Relaxed surfaces of Mg2BeCu3 (P4332)

Miller indices refer to the conventional cell with roughly a = 6.8 Å. A slab's termination, or an adsorbate's site, needn't be the most stable one. Unless it was free, the lattice is the bulk crystal's, which may come from another functional.

A (110) slab (12 Be, 36 Cu and 24 Mg atoms), relaxed in r2SCAN:
72
Lattice="6.8287 0 0 0 9.6573 0 0 0 28.6912" pbc="T T F"
Cu 4.409 0.018 7.462
Cu 0.713 2.397 7.462
Mg 4.999 2.513 8.242
Mg 0.122 9.558 8.242
Mg 0.075 4.856 8.322
Mg 5.046 7.216 8.322
Cu 2.561 1.207 8.547
Cu 2.48 3.714 8.512
Be 2.561 6.036 8.548
Cu 2.642 8.358 8.512
Cu 4.324 4.939 9.44
Cu 0.797 7.133 9.44
Be 4.276 0.002 9.597
Be 0.846 2.413 9.597
Cu 5.975 1.207 10.641
Cu 6.056 3.675 10.685
Be 5.975 6.036 10.725
Cu 5.894 8.397 10.685
Mg 3.472 2.472 10.764
Mg 1.733 4.844 10.829
Mg 3.388 7.228 10.829
Mg 1.649 9.599 10.764
Cu 4.18 0.051 11.874
Cu 0.942 2.363 11.874
Cu 4.349 4.888 11.97
Cu 0.772 7.183 11.97
Be 2.561 1.207 13.15
Mg 5.15 2.417 13.122
Mg 0.016 4.796 13.149
Mg 5.105 7.276 13.149
Mg 6.8 9.655 13.122
Cu 2.648 3.567 13.209
Cu 2.473 8.505 13.209
Cu 2.561 6.036 13.261
Cu 4.268 0.11 14.346
Cu 0.854 2.304 14.346
Be 4.268 4.832 14.346
Be 0.854 7.239 14.346
Cu 5.975 6.036 15.43
Be 5.975 1.207 15.542
Cu 5.888 3.567 15.482
Mg 1.691 4.796 15.542
Mg 3.431 7.276 15.542
Cu 6.063 8.505 15.482
Mg 3.386 2.417 15.569
Mg 1.735 9.655 15.569
Cu 4.187 4.888 16.721
Cu 0.935 7.183 16.721
Cu 4.356 0.051 16.817
Cu 0.765 2.363 16.817
Mg 5.064 2.472 17.927
Mg 6.803 4.844 17.862
Mg 5.148 7.228 17.862
Mg 0.058 9.599 17.927
Cu 2.48 3.675 18.006
Be 2.561 6.036 17.967
Cu 2.642 8.397 18.006
Cu 2.561 1.207 18.05
Be 4.26 0.002 19.094
Be 0.861 2.413 19.094
Cu 4.211 4.939 19.251
Cu 0.91 7.133 19.251
Cu 5.975 1.207 20.144
Be 5.975 6.036 20.143
Cu 6.056 3.714 20.179
Cu 5.894 8.358 20.179
Mg 3.537 2.513 20.45
Mg 1.632 4.856 20.369
Mg 3.49 7.216 20.369
Mg 1.585 9.558 20.45
Cu 4.127 0.018 21.23
Cu 0.994 2.397 21.23

A (100) slab (8 Be, 24 Cu and 16 Mg atoms), relaxed in r2SCAN:
48
Lattice="6.8287 0 0 0 6.8287 0 0 0 28.0306" pbc="T T F"
Mg 5.098 1.702 7.294
Cu 4.285 6.041 8.1
Be 2.559 0.912 8.234
Cu 0.766 2.316 8.241
Cu 5.774 4.114 8.201
Mg 3.165 3.601 8.717
Mg 0.119 6.601 8.664
Cu 4.253 0.987 9.72
Be 5.97 2.564 9.83
Cu 2.478 6.066 9.78
Cu 0.758 4.235 9.856
Mg 5.083 5.16 10.581
Mg 1.747 1.747 10.659
Cu 6.08 0.847 11.341
Be 0.854 5.975 11.449
Cu 4.364 2.664 11.468
Cu 2.563 4.359 11.538
Mg 3.442 0.029 12.299
Mg 0.034 3.395 12.358
Cu 5.982 5.897 13.074
Cu 0.941 0.773 13.161
Cu 2.643 2.573 13.248
Be 4.264 4.285 13.164
Mg 5.149 1.686 13.984
Mg 1.68 5.1 14.047
Cu 4.186 5.987 14.782
Be 2.565 0.87 14.866
Cu 5.888 4.188 14.87
Cu 0.847 2.483 14.956
Mg 3.387 3.443 15.732
Mg 6.795 6.809 15.673
Cu 4.266 0.944 16.493
Be 5.975 2.561 16.582
Cu 2.465 6.078 16.563
Cu 0.748 4.262 16.69
Mg 1.746 1.746 17.45
Mg 5.082 5.162 17.371
Cu 6.071 0.821 18.175
Be 0.858 5.979 18.201
Cu 4.35 2.651 18.251
Cu 2.575 4.402 18.311
Mg 3.664 0.187 19.314
Mg 6.71 3.187 19.367
Cu 1.055 0.7 19.829
Be 4.27 4.327 19.796
Cu 6.063 5.731 19.79
Cu 2.544 2.627 19.93
Mg 1.731 5.116 20.737

A (111) slab (12 Be, 36 Cu and 24 Mg atoms), relaxed in r2SCAN with the first 24 atoms held:
72
Lattice="9.6573 0 0 4.8286 8.3635 0 0 0 24.7783" pbc="T T F"
Mg 9.695 2.766 11.103
Mg 7.205 6.948 11.103
Mg 12.072 7.013 11.103
Mg 4.829 2.788 11.164
Cu 2.472 1.295 11.611
Cu 7.3 1.493 11.611
Cu 4.714 5.576 11.611
Be 9.657 5.576 11.611
Mg 0 0 12.058
Mg 4.866 0.022 12.119
Mg 2.414 4.138 12.119
Mg 7.205 4.203 12.119
Cu 9.6 4.149 13.488
Cu 10.922 6.239 13.488
Cu 8.45 6.339 13.488
Be 2.414 0 13.582
Cu 7.358 0 13.582
Cu 1.15 1.992 13.582
Be 8.45 2.091 13.582
Be 3.621 6.273 13.582
Cu 5.978 6.372 13.582
Cu 3.621 2.025 13.676
Cu 6.093 2.124 13.676
Cu 4.771 4.215 13.676
Mg 2.434 1.399 7.149
Mg 7.228 1.408 7.149
Mg 4.823 5.556 7.149
Mg 9.657 5.576 7.196
Cu 4.749 0.014 7.703
Cu 7.27 4.106 7.703
Cu 2.467 4.243 7.703
Be 0 0 7.818
Mg 4.829 2.788 8.125
Mg 9.695 2.799 8.149
Mg 7.234 6.931 8.149
Mg 12.043 6.997 8.149
Cu 1.281 0.664 9.55
Be 3.629 0.698 9.648
Cu 8.442 0.778 9.55
Be 7.238 2.794 9.648
Be 3.618 4.872 9.648
Cu 4.763 6.922 9.55
Cu 5.981 0.805 9.655
Cu 2.535 2.781 9.655
Cu 5.969 4.777 9.655
Cu 8.45 4.818 9.741
Cu 10.917 4.909 9.741
Cu 9.604 7 9.741
Mg 7.233 4.226 15
Mg 12.038 4.15 15
Mg 9.701 8.35 15
Mg 0 0 15.071
Be 4.829 2.788 15.528
Cu 9.534 2.789 15.529
Cu 12.133 6.862 15.529
Cu 7.306 7.076 15.529
Mg 9.657 5.576 16.013
Mg 7.233 1.331 16.171
Mg 2.365 1.434 16.171
Mg 4.888 5.599 16.171
Cu 4.762 1.332 17.321
Cu 6.123 3.458 17.321
Cu 3.601 3.574 17.321
Be 8.438 3.502 17.373
Cu 10.811 3.644 17.423
Cu 7.407 5.542 17.423
Be 12.063 5.557 17.373
Cu 10.753 7.541 17.423
Be 8.471 7.668 17.373
Cu 9.589 1.418 17.506
Cu 13.292 7.596 17.506
Cu 6.09 7.714 17.506

A (311) slab (20 Be, 60 Cu and 40 Mg atoms), relaxed in r2SCAN with the first 38 atoms held:
120
Lattice="9.6573 0 0 4.8286 16.0148 0 0 0 24.6147" pbc="T T F"
Cu 10.922 8.354 10.346
Mg 4.829 5.801 10.546
Mg 9.695 5.812 10.482
Mg 12.034 13.82 10.482
Mg 7.243 13.876 10.514
Cu 4.771 10.209 11.18
Be 2.414 2.184 11.278
Cu 7.358 2.184 11.278
Cu 9.6 10.174 11.376
Mg 2.414 6.506 12.042
Mg 9.657 14.582 12.01
Mg 7.205 6.563 12.074
Mg 4.866 14.57 12.074
Cu 6.093 12.028 12.21
Cu 10.807 3.917 12.258
Be 8.45 4.004 12.307
Cu 4.714 8.007 12.307
Be 9.657 8.007 12.307
Be 8.45 12.011 12.307
Cu 13.279 12.115 12.258
Cu 12.129 15.928 12.258
Cu 2.472 0.086 12.356
Cu 3.621 3.9 12.356
Cu 6.093 3.986 12.405
Cu 10.807 12.098 12.356
Mg 4.866 1.445 12.541
Mg 7.205 9.452 12.541
Mg 9.657 1.433 12.605
Mg 12.072 9.509 12.573
Cu 9.6 5.841 13.239
Cu 7.358 13.831 13.337
Be 12.072 13.831 13.337
Cu 4.771 5.806 13.435
Mg 7.243 2.139 14.101
Mg 2.377 2.195 14.133
Mg 4.829 10.214 14.069
Mg 9.695 10.203 14.133
Cu 10.922 7.661 14.268
Cu 7.385 10.949 7.393
Cu 4.74 2.865 7.475
Mg 4.844 7.206 7.857
Mg 9.752 7.24 7.908
Mg 7.158 15.221 7.907
Mg 12.049 15.197 7.895
Cu 10.865 4.729 8.223
Cu 7.313 8.672 8.175
Be 4.779 0.762 8.278
Cu 9.512 0.773 8.299
Mg 2.354 2.191 8.343
Mg 7.239 2.275 8.303
Be 3.637 4.712 8.289
Cu 5.936 4.81 8.282
Cu 8.461 4.859 8.253
Cu 12.194 8.816 8.318
Mg 4.875 10.21 8.316
Cu 10.851 12.694 8.262
Be 8.446 12.754 8.289
Mg 9.711 10.183 8.387
Cu 13.259 12.648 8.37
Cu 6.123 12.723 8.358
Cu 9.569 14.601 9.037
Cu 2.551 6.541 9.184
Be 7.238 6.557 9.192
Cu 4.774 14.547 9.295
Mg 9.64 2.924 9.956
Mg 7.257 10.843 10.015
Mg 12.039 10.914 10.019
Cu 6.091 0.383 10.135
Mg 4.882 2.904 10.06
Cu 3.618 0.463 10.213
Cu 2.488 4.258 10.206
Cu 5.981 8.272 10.188
Cu 1.165 0.446 10.292
Be 8.428 0.367 10.261
Cu 7.277 4.455 10.309
Cu 8.458 8.249 10.306
Be 3.647 8.364 10.257
Be 4.849 12.361 10.272
Cu 9.523 12.383 10.267
Cu 9.54 3.632 14.347
Cu 8.462 7.755 14.321
Cu 7.28 11.567 14.316
Cu 10.821 15.572 14.318
Be 4.83 3.659 14.354
Be 3.613 7.648 14.363
Cu 5.946 7.735 14.444
Cu 12.148 11.749 14.4
Cu 13.277 15.547 14.396
Be 8.431 15.654 14.355
Mg 2.35 5.096 14.536
Cu 6.104 15.633 14.486
Mg 7.249 5.17 14.648
Mg 4.88 13.109 14.553
Mg 9.642 13.091 14.661
Cu 4.767 1.478 15.32
Be 7.228 9.47 15.416
Cu 12.201 9.453 15.43
Cu 9.6 1.403 15.569
Cu 6.164 3.314 16.221
Be 8.444 3.215 16.254
Cu 3.615 3.393 16.295
Mg 4.863 5.807 16.304
Mg 9.635 5.818 16.262
Cu 5.927 11.2 16.335
Be 3.621 11.29 16.323
Mg 7.239 13.746 16.307
Mg 12.009 13.822 16.265
Be 4.781 15.257 16.333
Cu 9.513 15.259 16.317
Cu 1.165 3.363 16.411
Cu 2.48 7.128 16.359
Cu 7.289 7.397 16.405
Cu 8.466 11.149 16.366
Cu 10.872 11.279 16.39
Mg 7.169 0.793 16.689
Mg 2.403 0.867 16.741
Mg 9.797 8.766 16.708
Mg 4.787 8.807 16.763
Be 2.412 5.066 17.125
Cu 4.73 13.147 17.131

A (210) slab (16 Be, 48 Cu and 32 Mg atoms), relaxed in r2SCAN:
96
Lattice="6.8287 0 0 0 15.2695 0 0 0 27.154" pbc="T T F"
Cu 2.365 1.961 7.373
Mg 6.762 2.862 7.49
Be 0.924 0.395 8.048
Be 2.532 4.134 8.04
Cu 4.365 7.886 8.127
Mg 5.038 5.29 8.176
Mg 1.758 12.921 8.307
Cu 4.265 2.796 8.629
Cu 2.599 6.337 8.729
Cu 6.072 14.099 8.67
Mg 3.602 0.062 8.823
Mg 0.091 7.599 8.849
Cu 0.714 10.286 8.852
Cu 0.769 4.842 9.228
Cu 6.066 1.178 9.394
Cu 4.223 12.762 9.435
Cu 2.522 8.73 9.523
Mg 4.981 10.053 9.602
Mg 1.761 2.243 9.884
Be 5.964 3.417 10.131
Cu 1.019 14.845 10.113
Be 4.25 7.232 10.169
Cu 2.505 11.127 10.229
Mg 6.795 12.228 10.541
Mg 3.365 4.543 10.601
Cu 5.88 5.683 10.8
Be 0.839 9.536 10.94
Cu 4.356 1.945 10.977
Be 2.586 13.359 10.982
Mg 1.636 6.826 11.254
Mg 5.141 14.533 11.289
Cu 5.969 8.06 11.523
Cu 2.677 0.294 11.74
Cu 0.758 4.126 11.669
Cu 4.277 11.933 11.739
Mg 3.465 9.213 12.045
Mg 0.025 1.49 12.068
Cu 4.182 6.569 12.363
Cu 6.056 10.378 12.395
Cu 0.86 14.006 12.42
Cu 2.561 2.628 12.552
Mg 5.1 3.857 12.822
Mg 1.738 11.436 12.874
Cu 0.943 8.745 13.095
Be 4.278 1.15 13.211
Cu 2.473 5 13.243
Be 5.976 12.601 13.237
Mg 6.807 6.126 13.512
Mg 3.392 13.724 13.642
Be 0.863 3.431 13.943
Be 2.562 7.25 13.917
Cu 5.887 14.851 13.911
Cu 4.357 11.106 14.059
Mg 1.686 0.724 14.332
Mg 5.153 8.414 14.28
Cu 5.975 1.953 14.602
Cu 4.274 5.844 14.734
Cu 2.642 9.473 14.759
Cu 0.768 13.281 14.791
Mg 3.439 3.09 15.085
Mg 0.05 10.637 15.109
Cu 6.091 4.287 15.414
Cu 0.862 7.918 15.415
Cu 4.173 0.454 15.485
Cu 2.555 11.791 15.631
Mg 1.726 5.317 15.865
Mg 5.05 13.025 15.9
Cu 0.942 2.636 16.177
Be 6 6.492 16.172
Be 4.253 10.314 16.214
Cu 2.466 14.168 16.354
Mg 6.779 0.038 16.553
Mg 3.38 7.622 16.613
Cu 5.919 8.723 16.925
Be 2.549 1.164 17.023
Cu 4.433 5.006 17.041
Be 0.836 12.618 16.985
Mg 5.175 2.338 17.27
Mg 1.567 9.798 17.552
Cu 5.936 11.121 17.631
Cu 0.809 7.089 17.719
Cu 2.652 3.403 17.76
Cu 4.184 15.009 17.926
Mg 0.188 4.519 18.331
Cu 4.128 9.564 18.302
Mg 3.505 12.251 18.305
Cu 6.013 13.514 18.425
Cu 0.851 1.785 18.525
Cu 2.657 5.751 18.484
Mg 5.173 6.93 18.847
Cu 0.951 11.965 19.027
Mg 1.624 14.56 18.978
Be 5.946 0.447 19.114
Be 4.338 4.186 19.106
Mg 3.348 1.719 19.664
Cu 5.78 2.62 19.781

A (211) slab (16 Be, 48 Cu and 32 Mg atoms), relaxed in r2SCAN with the first 36 atoms held:
96
Lattice="9.6573 0 0 0 11.8277 0 0 0 24.8291" pbc="T T F"
Cu 5.978 1.385 10.633
Cu 8.45 1.385 10.733
Be 3.621 1.478 10.666
Cu 1.265 1.478 10.766
Cu 4.771 3.45 11.264
Mg 0 7.9 11.32
Cu 2.472 9.27 11.33
Mg 0.038 10.827 11.342
Mg 4.866 7.9 11.385
Cu 7.3 9.457 11.397
Mg 4.829 10.827 11.407
Cu 9.6 3.45 11.463
Cu 6.093 5.421 11.961
Cu 3.621 5.515 11.994
Be 8.45 5.421 12.06
Cu 1.15 5.515 12.093
Mg 7.205 2.942 12.736
Mg 7.205 0.015 12.779
Be 0 1.478 12.757
Cu 4.714 1.478 12.757
Mg 2.414 3.003 12.757
Be 2.414 7.392 12.757
Cu 7.358 7.392 12.757
Mg 2.414 11.782 12.757
Cu 1.15 9.27 13.421
Cu 3.621 9.27 13.521
Be 8.45 9.364 13.454
Cu 6.093 9.364 13.554
Mg 4.829 3.958 14.108
Cu 7.3 5.327 14.118
Mg 4.866 6.884 14.13
Cu 9.6 11.335 14.052
Mg 0.038 3.958 14.173
Cu 2.472 5.515 14.184
Mg 0 6.884 14.195
Cu 4.771 11.335 14.251
Mg 2.389 7.733 7.153
Mg 7.165 7.816 7.176
Mg 2.411 10.846 7.179
Mg 7.222 10.84 7.175
Cu 4.708 9.432 7.305
Cu 7.358 3.502 7.396
Be 9.633 9.335 7.373
Be 2.422 3.514 7.503
Cu 1.168 5.314 7.906
Cu 3.599 5.334 8.027
Be 8.435 5.431 7.975
Cu 6.124 5.441 8.053
Mg 4.858 2.963 8.432
Cu 9.576 7.361 8.401
Cu 7.274 1.374 8.533
Mg 0.017 2.922 8.517
Mg 0.031 0.015 8.594
Mg 4.824 0.032 8.566
Cu 2.468 1.571 8.558
Cu 4.76 7.389 8.66
Cu 1.272 9.339 9.183
Cu 8.436 9.45 9.23
Be 3.612 9.354 9.306
Cu 5.983 9.45 9.337
Mg 7.244 3.861 10.001
Be 4.826 5.422 9.993
Cu 9.53 5.432 9.986
Mg 2.371 6.884 9.96
Mg 7.246 6.951 9.983
Cu 2.529 11.342 9.959
Be 7.241 11.347 9.983
Mg 2.363 3.939 10.051
Cu 1.262 1.494 14.751
Be 3.634 1.477 14.83
Cu 8.462 1.594 14.782
Cu 5.966 1.588 14.894
Be 4.838 9.381 15.494
Cu 9.531 9.375 15.495
Mg 2.373 10.848 15.501
Mg 7.243 10.935 15.531
Cu 2.552 3.466 15.583
Be 7.236 3.477 15.58
Mg 7.234 7.753 15.636
Mg 2.378 7.838 15.66
Be 3.644 5.42 16.15
Cu 5.925 5.326 16.164
Cu 8.471 5.309 16.253
Cu 1.241 5.424 16.276
Cu 4.772 7.391 16.743
Cu 2.517 1.371 16.834
Cu 7.304 1.598 16.907
Cu 9.589 7.393 16.914
Mg 0.004 0.059 16.986
Mg 0.119 3.035 16.98
Mg 4.816 3.052 17.003
Mg 4.867 0.039 17.056
Cu 6.133 9.422 17.361
Be 8.438 9.37 17.396
Cu 3.63 9.484 17.381
Cu 1.16 9.481 17.498

A (221) slab (20 Be, 60 Cu and 40 Mg atoms), relaxed in r2SCAN with the first 46 atoms held:
120
Lattice="9.6573 0 0 4.8286 14.4859 0 0 0 25.9489" pbc="T T F"
Cu 7.3 2.721 10.93
Cu 2.472 2.912 10.876
Cu 7.358 10.06 10.903
Be 12.072 10.06 10.903
Mg 2.414 0.038 11.161
Mg 12.034 14.461 11.179
Cu 6.093 7.99 11.391
Cu 3.621 8.086 11.364
Cu 10.807 8.143 11.445
Be 8.45 8.048 11.472
Mg 4.829 1.597 11.712
Mg 9.695 1.635 11.766
Cu 4.771 5.978 11.96
Be 4.829 13.279 12.041
Cu 9.543 13.279 12.041
Cu 9.6 6.093 12.122
Mg 4.866 10.437 12.317
Mg 9.657 10.475 12.37
Cu 5.978 3.928 12.637
Be 3.621 4.024 12.61
Cu 8.45 3.986 12.719
Cu 10.922 4.081 12.691
Mg 7.243 12.034 12.921
Mg 12.034 12.097 12.904
Cu 2.529 2.012 13.179
Be 7.243 2.012 13.179
Cu 7.3 9.159 13.206
Cu 12.129 9.35 13.152
Mg 2.414 6.476 13.437
Mg 7.205 6.413 13.455
Cu 8.45 0.038 13.64
Be 3.621 0 13.749
Cu 5.978 0.096 13.721
Cu 6.093 14.429 13.667
Mg 4.829 8.035 13.989
Mg 9.695 8.073 14.042
Cu 4.771 12.417 14.236
Cu 4.714 5.231 14.318
Be 9.657 5.231 14.318
Cu 9.6 12.531 14.399
Mg 4.829 2.427 14.646
Mg 9.695 2.389 14.593
Cu 5.978 10.366 14.914
Be 3.621 10.462 14.887
Cu 8.45 10.424 14.995
Cu 10.922 10.519 14.968
Mg 9.647 3.208 7.314
Mg 4.966 3.263 7.325
Cu 9.53 0.381 7.629
Be 4.848 0.416 7.769
Cu 4.807 7.633 7.804
Mg 9.641 12.039 7.78
Mg 4.836 12.064 7.828
Cu 10.807 5.444 8.22
Cu 3.612 5.526 8.246
Cu 6.135 5.644 8.23
Be 8.467 5.558 8.242
Mg 12.053 13.676 8.328
Mg 7.2 13.836 8.256
Cu 7.374 3.629 8.621
Cu 7.301 10.999 8.64
Be 2.437 3.625 8.653
Cu 12.095 10.805 8.674
Mg 11.989 8 8.764
Mg 7.293 8.061 8.773
Cu 6.139 1.561 9.101
Cu 3.619 1.689 9.058
Be 8.45 1.623 9.229
Cu 1.161 1.729 9.17
Mg 4.866 9.679 9.487
Mg 9.657 9.667 9.489
Cu 9.545 6.887 9.711
Cu 9.583 14.008 9.72
Be 4.83 6.815 9.818
Cu 4.771 14.14 9.895
Mg 4.869 3.993 10.09
Mg 9.661 4.035 10.17
Cu 10.801 11.971 10.39
Cu 6.09 12.137 10.435
Be 8.442 12.072 10.375
Cu 13.28 12.029 10.45
Mg 2.368 5.687 10.649
Mg 7.258 5.613 10.676
Mg 7.2 4.062 15.141
Mg 2.412 3.989 15.161
Cu 7.299 1.329 15.411
Be 7.247 8.47 15.406
Cu 12.185 8.465 15.444
Cu 2.48 1.117 15.466
Mg 12.079 12.917 15.642
Mg 7.193 12.838 15.677
Cu 10.918 6.339 15.928
Cu 8.452 6.456 15.901
Be 3.616 6.399 15.999
Cu 5.966 6.513 15.997
Mg 9.658 0.043 16.275
Mg 4.899 0.107 16.439
Cu 9.57 4.333 16.526
Be 9.661 11.694 16.518
Cu 4.712 11.599 16.64
Cu 4.748 4.478 16.685
Mg 4.838 8.771 16.909
Mg 9.722 8.693 16.957
Be 8.442 2.462 17.09
Cu 1.125 2.337 17.152
Cu 3.612 2.405 17.199
Cu 6.119 2.538 17.175
Cu 7.272 7.842 17.533
Mg 12.12 10.43 17.547
Be 2.415 0.405 17.597
Cu 7.408 0.405 17.646
Cu 2.519 7.539 17.625
Mg 7.158 10.529 17.567
Mg 2.299 4.753 17.936
Mg 7.235 4.952 17.884
Cu 8.421 12.94 18.039
Be 13.275 12.909 18.036
Cu 10.993 12.825 18.057
Cu 5.984 13.055 18.075
Cu 9.642 10.854 18.506

A (310) slab (20 Be, 60 Cu and 40 Mg atoms), relaxed in r2SCAN:
120
Lattice="6.8287 0 0 0 21.5944 0 0 0 25.1685" pbc="T T F"
Cu 6.136 19.588 7.391
Cu 2.362 14.098 7.458
Mg 6.759 15.049 7.676
Cu 0.879 1.473 7.845
Mg 6.8 4.23 7.767
Mg 1.743 9.657 7.766
Cu 0.82 17.76 7.787
Mg 1.817 20.383 7.752
Be 0.909 12.462 7.901
Cu 0.713 6.876 7.978
Cu 6.062 10.807 8.29
Be 5.999 0.008 8.388
Be 2.499 16.189 8.377
Cu 2.54 5.259 8.498
Mg 3.594 11.997 8.613
Mg 5.009 17.352 8.595
Mg 3.486 1.117 8.655
Mg 4.946 6.572 8.658
Cu 4.226 9.337 8.849
Cu 4.248 14.765 8.833
Be 4.262 3.828 8.947
Cu 4.327 20.087 8.874
Cu 5.866 2.159 9.233
Cu 6.062 13.059 9.32
Cu 2.507 7.612 9.409
Cu 2.623 18.277 9.378
Cu 1.01 11.326 9.818
Mg 1.717 3.164 9.885
Be 0.856 5.918 9.947
Mg 6.781 8.64 9.86
Cu 0.817 16.598 9.864
Mg 0 19.381 9.908
Cu 0.768 0.442 9.984
Mg 1.762 13.996 9.983
Cu 5.984 4.369 10.362
Be 5.947 15.117 10.425
Be 2.592 9.719 10.45
Cu 2.554 20.448 10.544
Mg 5.147 10.848 10.922
Be 4.26 18.903 10.949
Mg 5.069 0.061 10.984
Cu 4.19 2.763 10.961
Mg 3.483 5.451 11.001
Cu 4.289 8.2 11.024
Cu 4.347 13.542 11.027
Mg 3.38 16.198 10.997
Cu 5.852 17.25 11.401
Cu 6.072 6.556 11.475
Cu 2.668 11.793 11.541
Cu 2.493 1.088 11.6
Mg 6.82 2.178 12.014
Cu 0.964 4.832 11.962
Cu 0.872 10.154 11.974
Mg 0.026 12.929 12.036
Mg 1.656 18.313 12.038
Mg 1.744 7.551 12.064
Cu 0.734 15.574 12.086
Be 0.864 21.031 12.077
Cu 5.958 19.485 12.481
Be 2.576 3.229 12.589
Be 5.99 8.648 12.579
Cu 2.544 13.987 12.687
Mg 5.159 4.326 13.104
Be 4.278 12.44 13.091
Mg 5.071 15.158 13.13
Cu 4.149 17.897 13.083
Mg 3.44 20.542 13.133
Cu 4.286 1.723 13.195
Cu 4.378 7.045 13.207
Mg 3.406 9.699 13.155
Cu 6.083 0.084 13.627
Cu 5.907 10.789 13.568
Cu 2.657 5.321 13.693
Cu 2.438 16.221 13.767
Cu 0.875 3.677 14.145
Cu 0.933 19.929 14.142
Mg 1.732 1.029 14.247
Mg 0.069 6.426 14.168
Cu 0.775 9.114 14.207
Mg 1.655 11.815 14.185
Be 0.845 14.569 14.219
Mg 6.794 17.273 14.171
Cu 5.968 13.023 14.625
Be 6.007 2.158 14.718
Be 2.533 18.355 14.743
Cu 2.57 7.508 14.807
Be 4.27 5.959 15.221
Cu 4.182 11.435 15.185
Mg 5.176 19.475 15.185
Mg 3.367 3.236 15.309
Mg 5.131 8.713 15.283
Mg 3.414 14.09 15.26
Cu 4.231 16.873 15.304
Cu 4.424 0.551 15.351
Cu 5.921 4.265 15.76
Cu 6.037 15.194 15.79
Cu 2.648 20.413 15.848
Cu 2.452 9.718 15.936
Be 0.847 8.049 16.222
Cu 0.812 2.54 16.32
Cu 0.912 13.384 16.294
Cu 0.833 18.707 16.335
Mg 1.532 5.304 16.51
Mg 0.072 10.76 16.514
Mg 1.594 16.12 16.573
Mg 0.18 21.474 16.556
Cu 5.954 6.618 16.67
Be 2.585 11.869 16.781
Be 5.913 17.282 16.792
Cu 2.648 1.07 16.879
Cu 4.127 5.001 17.191
Cu 4.293 10.404 17.324
Be 4.324 21.009 17.267
Mg 5.158 2.22 17.403
Mg 3.386 7.647 17.402
Mg 5.232 13.089 17.416
Cu 4.235 15.711 17.382
Mg 3.345 18.422 17.493
Cu 5.776 19.373 17.71
Cu 2.721 13.883 17.778
